Relaxed surfaces of Pd2B (Pnnm)

Miller indices refer to the conventional cell with roughly a = 4.7 Å, b = 5.1 Å, c = 3.1 Å. A slab's termination, or an adsorbate's site, needn't be the most stable one. Unless it was free, the lattice is the bulk crystal's, which may come from another functional.

A (110) slab (6 B and 12 Pd atoms), relaxed in RPBE:
18
Lattice="3.1789 0 0 0 7.0729 0 0 0 24.155" pbc="T T F"
Pd 0 6.612 7.239
Pd 1.589 1.877 8.261
B 0 3.252 8.522
B 1.589 6.783 8.555
Pd 1.589 4.612 8.808
Pd 0 7.016 9.997
Pd 0 2.825 10.663
Pd 1.589 5.173 11.736
B 1.589 3.035 12.077
B 0 6.571 12.077
Pd 1.589 0.896 12.419
Pd 0 3.245 13.492
Pd 0 6.126 14.158
Pd 1.589 1.458 15.347
B 0 2.818 15.633
B 1.589 6.36 15.6
Pd 1.589 4.193 15.894
Pd 0 6.531 16.916

A (110) slab with H added as an adsorbate (12 B, 1 H and 24 Pd atoms), relaxed in RPBE with the first 24 atoms held:
37
Lattice="6.3579 0 0 0 7.0729 0 0 0 24.155" pbc="T T F"
Pd 0 6.612 5.989
Pd 3.179 6.612 5.989
Pd 1.589 1.877 7.011
Pd 4.768 1.877 7.011
B 0 3.252 7.272
B 3.179 3.252 7.272
B 1.589 6.783 7.305
B 4.768 6.783 7.305
Pd 1.589 4.612 7.558
Pd 4.768 4.612 7.558
Pd 0 7.016 8.747
Pd 3.179 7.016 8.747
Pd 0 2.825 9.413
Pd 3.179 2.825 9.413
Pd 1.589 5.173 10.486
Pd 4.768 5.173 10.486
B 1.589 3.035 10.827
B 4.768 3.035 10.827
B 0 6.571 10.827
B 3.179 6.571 10.827
Pd 1.589 0.896 11.169
Pd 4.768 0.896 11.169
Pd 0 3.245 12.242
Pd 3.179 3.245 12.242
Pd 3.225 6.146 12.928
Pd 6.312 6.146 12.928
Pd 1.589 1.447 14.063
Pd 4.768 1.416 14.125
B 1.589 6.326 14.251
B 3.187 2.796 14.375
B 6.35 2.796 14.375
B 4.768 6.348 14.477
Pd 1.589 4.148 14.596
Pd 4.768 4.176 14.606
Pd 0.158 6.473 15.7
Pd 3.021 6.473 15.7
H 1.589 6.505 16.841

A (110) slab with H added as an adsorbate (12 B, 1 H and 24 Pd atoms), relaxed in RPBE with the first 24 atoms held:
37
Lattice="6.3579 0 0 0 7.0729 0 0 0 24.155" pbc="T T F"
Pd 0 6.612 5.989
Pd 3.179 6.612 5.989
Pd 1.589 1.877 7.011
Pd 4.768 1.877 7.011
B 0 3.252 7.272
B 3.179 3.252 7.272
B 1.589 6.783 7.305
B 4.768 6.783 7.305
Pd 1.589 4.612 7.558
Pd 4.768 4.612 7.558
Pd 0 7.016 8.747
Pd 3.179 7.016 8.747
Pd 0 2.825 9.413
Pd 3.179 2.825 9.413
Pd 1.589 5.173 10.486
Pd 4.768 5.173 10.486
B 1.589 3.035 10.827
B 4.768 3.035 10.827
B 0 6.571 10.827
B 3.179 6.571 10.827
Pd 1.589 0.896 11.169
Pd 4.768 0.896 11.169
Pd 0 3.245 12.242
Pd 3.179 3.245 12.242
Pd 0 6.12 12.887
Pd 3.179 6.064 12.897
Pd 1.61 1.408 14.096
Pd 4.748 1.408 14.096
B 0 2.704 14.35
B 1.615 6.321 14.325
B 4.742 6.321 14.325
B 3.179 2.811 14.383
Pd 1.552 4.134 14.739
Pd 4.806 4.134 14.739
Pd 0 6.443 15.648
Pd 3.179 6.443 15.671
H 0 4.732 15.95
